Relaxed structures: CuHg2InS4

Biaxial strain was applied to CuHg2InS4 in the (100) plane. Positive strain is tensile. Indices refer to the conventional cell of the ordered crystal (Cm). On the hexagonal axes of the simpler crystal in which Cu and In aren't told apart, (100) is of the type {0001}. The atoms and the rest of the lattice relaxed, so that the only stress is the imposed one.

CuHg2InS4 (Cm), relaxed in N12 (VASP):
{"group": "Cm", "cell": {"a": 14.987, "b": 4.02, "c": 6.94, "beta": 117.43}, "sites": [["Cu", "2a", 0.5, 0.5, 0.9971], ["Hg", "2a", 0.2366, 0.5, 0.4141], ["Hg", "2a", 0.2492, 0, 0.8912], ["In", "2a", 0.4971, 0, 0.4761], ["S", "2a", 0.0501, 0.5, 0.1885], ["S", "2a", 0.0543, 0, 0.7233], ["S", "2a", 0.313, 0, 0.3042], ["S", "2a", 0.3279, 0.5, 0.8179]]}

CuHg2InS4 (Cm), relaxed in vdW-DF-C09 (SIESTA):
{"group": "Cm", "cell": {"a": 14.771, "b": 4.046, "c": 6.811, "beta": 116.85}, "sites": [["Cu", "2a", 0.0088, 0, 0.0029], ["Hg", "2a", 0.2361, 0, 0.6205], ["Hg", "2a", 0.2501, 0.5, 0.0606], ["In", "2a", 0.4892, 0, 0.5204], ["S", "2a", 0.0479, 0, 0.3763], ["S", "2a", 0.0594, 0.5, 0.9275], ["S", "2a", 0.3018, 0, 0.3171], ["S", "2a", 0.3348, 0.5, 0.8183]]}

CuHg2InS4 (Cm), -1.2% biaxial strain in the (100) plane, relaxed in r2SCAN (VASP):
{"group": "Cm", "cell": {"a": 15.171, "b": 3.99, "c": 6.876, "beta": 116.79}, "sites": [["Cu", "2a", 0.4997, 0.5, 0.006], ["Hg", "2a", 0.2531, 0.5, 0.1124], ["Hg", "2a", 0.2664, 0, 0.5815], ["In", "2a", 0.0053, 0.5, 0.5279], ["S", "2a", 0.1683, 0, 0.1766], ["S", "2a", 0.1867, 0.5, 0.6936], ["S", "2a", 0.4438, 0.5, 0.2743], ["S", "2a", 0.4487, 0, 0.8152]]}

CuHg2InS4 (Cm), -1.2% biaxial strain in the (100) plane, relaxed in PBEsol (VASP):
{"group": "Cm", "cell": {"a": 15.044, "b": 3.962, "c": 6.83, "beta": 116.97}, "sites": [["Cu", "2a", 0.0009, 0, 0.9962], ["Hg", "2a", 0.2356, 0.5, 0.4184], ["Hg", "2a", 0.2455, 0, 0.8846], ["In", "2a", 0.495, 0, 0.4719], ["S", "2a", 0.0517, 0.5, 0.1834], ["S", "2a", 0.0558, 0, 0.7295], ["S", "2a", 0.3119, 0, 0.3035], ["S", "2a", 0.3318, 0.5, 0.825]]}

CuHg2InS4 (Cm), -1.2% biaxial strain in the (100) plane, relaxed in N12 (VASP):
{"group": "Cm", "cell": {"a": 15.052, "b": 3.972, "c": 6.854, "beta": 116.94}, "sites": [["Cu", "2a", 0.0002, 0, 0.0054], ["Hg", "2a", 0.2524, 0.5, 0.1102], ["Hg", "2a", 0.265, 0, 0.5844], ["In", "2a", 0.0044, 0.5, 0.5262], ["S", "2a", 0.1703, 0, 0.1794], ["S", "2a", 0.1862, 0.5, 0.6939], ["S", "2a", 0.4446, 0.5, 0.2758], ["S", "2a", 0.4488, 0, 0.8123]]}

CuHg2InS4 (Cm), -1.2% biaxial strain in the (100) plane, relaxed in vdW-DF-C09 (SIESTA):
{"group": "Cm", "cell": {"a": 14.887, "b": 3.997, "c": 6.731, "beta": 116.6}, "sites": [["Cu", "2a", 0.0084, 0, 0.0088], ["Hg", "2a", 0.2349, 0, 0.6136], ["Hg", "2a", 0.2478, 0.5, 0.0487], ["In", "2a", 0.4875, 0, 0.5255], ["S", "2a", 0.0485, 0, 0.3834], ["S", "2a", 0.0614, 0.5, 0.936], ["S", "2a", 0.3028, 0, 0.3134], ["S", "2a", 0.3369, 0.5, 0.8142]]}

CuHg2InS4 (Cm), -2.4% biaxial strain in the (100) plane, relaxed in r2SCAN (VASP):
{"group": "Cm", "cell": {"a": 15.253, "b": 3.942, "c": 6.792, "beta": 116.34}, "sites": [["Cu", "2a", 0.0007, 0, 0.0078], ["Hg", "2a", 0.2546, 0.5, 0.1138], ["Hg", "2a", 0.268, 0, 0.5814], ["In", "2a", 0.0063, 0.5, 0.5293], ["S", "2a", 0.1669, 0, 0.1752], ["S", "2a", 0.1854, 0.5, 0.6915], ["S", "2a", 0.4424, 0.5, 0.273], ["S", "2a", 0.4476, 0, 0.8154]]}

CuHg2InS4 (Cm), -2.4% biaxial strain in the (100) plane, relaxed in PBEsol (VASP):
{"group": "Cm", "cell": {"a": 15.128, "b": 3.914, "c": 6.747, "beta": 116.45}, "sites": [["Cu", "2a", 0.4997, 0.5, 0.0058], ["Hg", "2a", 0.2336, 0.5, 0.0487], ["Hg", "2a", 0.2442, 0, 0.6047], ["In", "2a", 0.4939, 0, 0.5177], ["S", "2a", 0.0528, 0.5, 0.9225], ["S", "2a", 0.0574, 0, 0.3843], ["S", "2a", 0.3132, 0, 0.3204], ["S", "2a", 0.3332, 0.5, 0.8397]]}

CuHg2InS4 (Cm), -2.4% biaxial strain in the (100) plane, relaxed in N12 (VASP):
{"group": "Cm", "cell": {"a": 15.128, "b": 3.924, "c": 6.771, "beta": 116.49}, "sites": [["Cu", "2a", 0.499, 0.5, 0.9922], ["Hg", "2a", 0.2333, 0.5, 0.4158], ["Hg", "2a", 0.2462, 0, 0.8886], ["In", "2a", 0.4946, 0, 0.4724], ["S", "2a", 0.0521, 0.5, 0.1872], ["S", "2a", 0.0568, 0, 0.7257], ["S", "2a", 0.315, 0, 0.3083], ["S", "2a", 0.3311, 0.5, 0.8222]]}

CuHg2InS4 (Cm), -2.4% biaxial strain in the (100) plane, relaxed in vdW-DF-C09 (SIESTA):
{"group": "Cm", "cell": {"a": 14.952, "b": 3.948, "c": 6.649, "beta": 115.88}, "sites": [["Cu", "2a", 0.0076, 0, 0.0094], ["Hg", "2a", 0.2331, 0, 0.6138], ["Hg", "2a", 0.2466, 0.5, 0.0438], ["In", "2a", 0.4857, 0, 0.5259], ["S", "2a", 0.0496, 0, 0.386], ["S", "2a", 0.063, 0.5, 0.9383], ["S", "2a", 0.3036, 0, 0.3142], ["S", "2a", 0.3389, 0.5, 0.8123]]}

CuHg2InS4 (Cm), -3.6% biaxial strain in the (100) plane, relaxed in r2SCAN (VASP):
{"group": "Cm", "cell": {"a": 15.346, "b": 3.893, "c": 6.709, "beta": 115.92}, "sites": [["Cu", "2a", 0.4977, 0.5, 0.9874], ["Hg", "2a", 0.2298, 0.5, 0.4191], ["Hg", "2a", 0.2447, 0, 0.8878], ["In", "2a", 0.4929, 0, 0.4688], ["S", "2a", 0.0531, 0.5, 0.1831], ["S", "2a", 0.0594, 0, 0.7279], ["S", "2a", 0.3163, 0, 0.3125], ["S", "2a", 0.3342, 0.5, 0.8259]]}

CuHg2InS4 (Cm), -3.6% biaxial strain in the (100) plane, relaxed in PBEsol (VASP):
{"group": "Cm", "cell": {"a": 15.203, "b": 3.866, "c": 6.664, "beta": 115.88}, "sites": [["Cu", "2a", 0.4985, 0.5, 0.0058], ["Hg", "2a", 0.2322, 0.5, 0.045], ["Hg", "2a", 0.2427, 0, 0.6032], ["In", "2a", 0.4927, 0, 0.5175], ["S", "2a", 0.0541, 0.5, 0.925], ["S", "2a", 0.0587, 0, 0.3862], ["S", "2a", 0.3145, 0, 0.3207], ["S", "2a", 0.3346, 0.5, 0.8403]]}

CuHg2InS4 (Cm), -3.6% biaxial strain in the (100) plane, relaxed in N12 (VASP):
{"group": "Cm", "cell": {"a": 15.21, "b": 3.876, "c": 6.688, "beta": 116.06}, "sites": [["Cu", "2a", 0.4979, 0.5, 0.9904], ["Hg", "2a", 0.2318, 0.5, 0.4158], ["Hg", "2a", 0.2447, 0, 0.8866], ["In", "2a", 0.4936, 0, 0.4711], ["S", "2a", 0.0532, 0.5, 0.1873], ["S", "2a", 0.0582, 0, 0.7274], ["S", "2a", 0.3162, 0, 0.3101], ["S", "2a", 0.3325, 0.5, 0.8236]]}

CuHg2InS4 (Cm), -3.6% biaxial strain in the (100) plane, relaxed in vdW-DF-C09 (SIESTA):
{"group": "Cm", "cell": {"a": 15.011, "b": 3.9, "c": 6.567, "beta": 115.19}, "sites": [["Cu", "2a", 0.0062, 0, 0.0124], ["Hg", "2a", 0.2315, 0, 0.6091], ["Hg", "2a", 0.2453, 0.5, 0.0359], ["In", "2a", 0.4842, 0, 0.5308], ["S", "2a", 0.0501, 0, 0.391], ["S", "2a", 0.0651, 0.5, 0.9446], ["S", "2a", 0.3048, 0, 0.3122], ["S", "2a", 0.3407, 0.5, 0.8077]]}

CuHg2InS4 (Cm), -3.6% biaxial strain in the (100) plane, other dimensions held, relaxed in r2SCAN (VASP):
{"group": "Cm", "cell": {"a": 14.978, "b": 3.893, "c": 6.709, "beta": 116.41}, "sites": [["Cu", "2a", 0.0023, 0, 0.9934], ["Hg", "2a", 0.234, 0.5, 0.429], ["Hg", "2a", 0.242, 0, 0.8822], ["In", "2a", 0.4922, 0, 0.463], ["S", "2a", 0.0544, 0.5, 0.182], ["S", "2a", 0.0555, 0, 0.7217], ["S", "2a", 0.3123, 0, 0.3065], ["S", "2a", 0.3354, 0.5, 0.8347]]}

CuHg2InS4 (Cm), -3.6% biaxial strain in the (100) plane, other dimensions held, relaxed in PBEsol (VASP):
{"group": "Cm", "cell": {"a": 14.849, "b": 3.866, "c": 6.664, "beta": 116.6}, "sites": [["Cu", "2a", 0.0034, 0, 0.9984], ["Hg", "2a", 0.2382, 0.5, 0.4317], ["Hg", "2a", 0.2389, 0, 0.8737], ["In", "2a", 0.4917, 0, 0.461], ["S", "2a", 0.0535, 0, 0.7237], ["S", "2a", 0.0564, 0.5, 0.1836], ["S", "2a", 0.3101, 0, 0.3002], ["S", "2a", 0.336, 0.5, 0.8401]]}

CuHg2InS4 (Cm), -3.6% biaxial strain in the (100) plane, other dimensions held, relaxed in N12 (VASP):
{"group": "Cm", "cell": {"a": 14.869, "b": 3.876, "c": 6.688, "beta": 116.56}, "sites": [["Cu", "2a", 0.001, 0, 0.9933], ["Hg", "2a", 0.2344, 0.5, 0.4216], ["Hg", "2a", 0.2437, 0, 0.8856], ["In", "2a", 0.4941, 0, 0.4684], ["S", "2a", 0.0531, 0.5, 0.1849], ["S", "2a", 0.0556, 0, 0.7236], ["S", "2a", 0.3136, 0, 0.3071], ["S", "2a", 0.3326, 0.5, 0.8281]]}

CuHg2InS4 (Cm), -3.6% biaxial strain in the (100) plane, other dimensions held, relaxed in vdW-DF-C09 (SIESTA):
{"group": "Cm", "cell": {"a": 14.664, "b": 3.9, "c": 6.567, "beta": 116.01}, "sites": [["Cu", "2a", 0.0122, 0, 0.0185], ["Hg", "2a", 0.2268, 0, 0.612], ["Hg", "2a", 0.2551, 0.5, 0.0366], ["In", "2a", 0.4811, 0, 0.5382], ["S", "2a", 0.0424, 0, 0.3884], ["S", "2a", 0.0695, 0.5, 0.9512], ["S", "2a", 0.298, 0, 0.307], ["S", "2a", 0.3431, 0.5, 0.7919]]}
